Relaxed structures: GaAs0.5Sb0.5/In0.5Ga0.5As on GaAs0.5Sb0.5(001)

Each layer is strained to the substrate's lattice, and an alloy is one quasirandom cell.

A superlattice of the two layers (As38Ga36In12Sb10), relaxed in r2SCAN:
96
Lattice="8.3156 0 0 0 8.3156 0 0 0 35.1825" pbc="T T T"
Ga 8.218 4.145 0.739
Ga 8.289 0.008 0.795
Ga 4.262 4.178 0.809
Ga 4.179 8.298 0.837
As 6.253 0.008 2.217
As 6.264 4.145 2.234
Sb 2.058 4.17 2.239
As 2.058 8.312 2.186
Ga 6.247 2.068 3.626
Ga 6.31 6.242 3.573
Ga 2.072 1.968 3.691
Ga 1.982 6.359 3.671
As 4.184 2.03 5.046
As 8.293 2.044 5.047
Sb 4.177 6.264 5.111
As 8.274 6.277 5.063
Ga 8.311 4.155 6.382
Ga 8.225 0.011 6.487
Ga 4.155 4.023 6.491
Ga 4.265 0.116 6.6
Sb 2.051 0.038 8.03
As 6.281 0.049 8.006
Sb 2.041 4.114 8.024
Sb 6.268 4.126 8.016
Ga 6.242 6.36 9.427
Ga 6.343 1.971 9.544
Ga 2.081 6.235 9.547
Ga 1.958 2.073 9.665
Sb 4.189 2.037 11.068
As 8.268 2.034 11.082
Sb 4.2 6.283 11.07
Sb 8.28 6.266 11.07
Ga 8.202 4.044 12.494
Ga 8.31 0.1 12.617
Ga 4.29 4.154 12.575
Ga 4.156 0.01 12.723
As 6.271 0.033 14.05
Sb 2.069 4.122 13.972
As 6.267 4.118 14.018
As 2.04 0.05 14.064
Ga 6.334 6.226 15.353
Ga 1.968 6.308 15.414
Ga 6.233 2.083 15.479
Ga 2.095 2.025 15.566
As 8.294 6.175 16.834
Sb 4.168 6.254 16.848
As 4.196 2.057 16.938
As 8.289 2.145 16.871
Ga 4.171 4.095 18.342
Ga 8.296 4.168 18.283
Ga 4.204 0.058 18.397
In 8.278 8.307 18.378
As 2.064 4.143 19.649
As 6.243 4.221 19.728
As 2.186 0.021 19.782
As 6.134 8.245 19.901
In 2.105 2.126 21.322
In 6.219 2.128 21.337
In 2.117 6.197 21.28
Ga 6.192 6.183 21.257
As 8.201 6.229 22.682
As 4.269 6.124 22.808
As 0.008 2.076 22.86
As 4.159 2.194 22.948
In 8.28 4.207 24.35
In 4.196 8.277 24.345
Ga 4.201 4.202 24.353
In 8.269 8.256 24.352
As 2.187 4.267 25.764
As 6.133 4.165 25.883
As 2.078 8.201 25.88
As 6.23 0.002 25.998
In 2.115 2.114 27.286
Ga 6.196 2.119 27.313
Ga 2.122 6.193 27.28
Ga 6.203 6.205 27.299
As 0.007 6.126 28.599
As 8.213 2.197 28.71
As 4.159 6.228 28.716
As 4.258 2.081 28.83
Ga 8.275 4.202 30.131
Ga 4.19 8.271 30.142
In 8.295 8.283 30.103
Ga 4.189 4.196 30.152
As 2.072 4.168 31.455
As 2.175 8.311 31.535
As 6.234 4.275 31.579
As 6.152 8.196 31.615
In 6.203 2.076 33.041
In 2.11 2.106 33.071
In 2.09 6.214 33.095
Ga 6.222 6.239 33.099
As 8.297 2.063 34.597
As 4.259 6.232 34.602
As 8.212 6.246 34.57
As 4.174 2.083 34.684
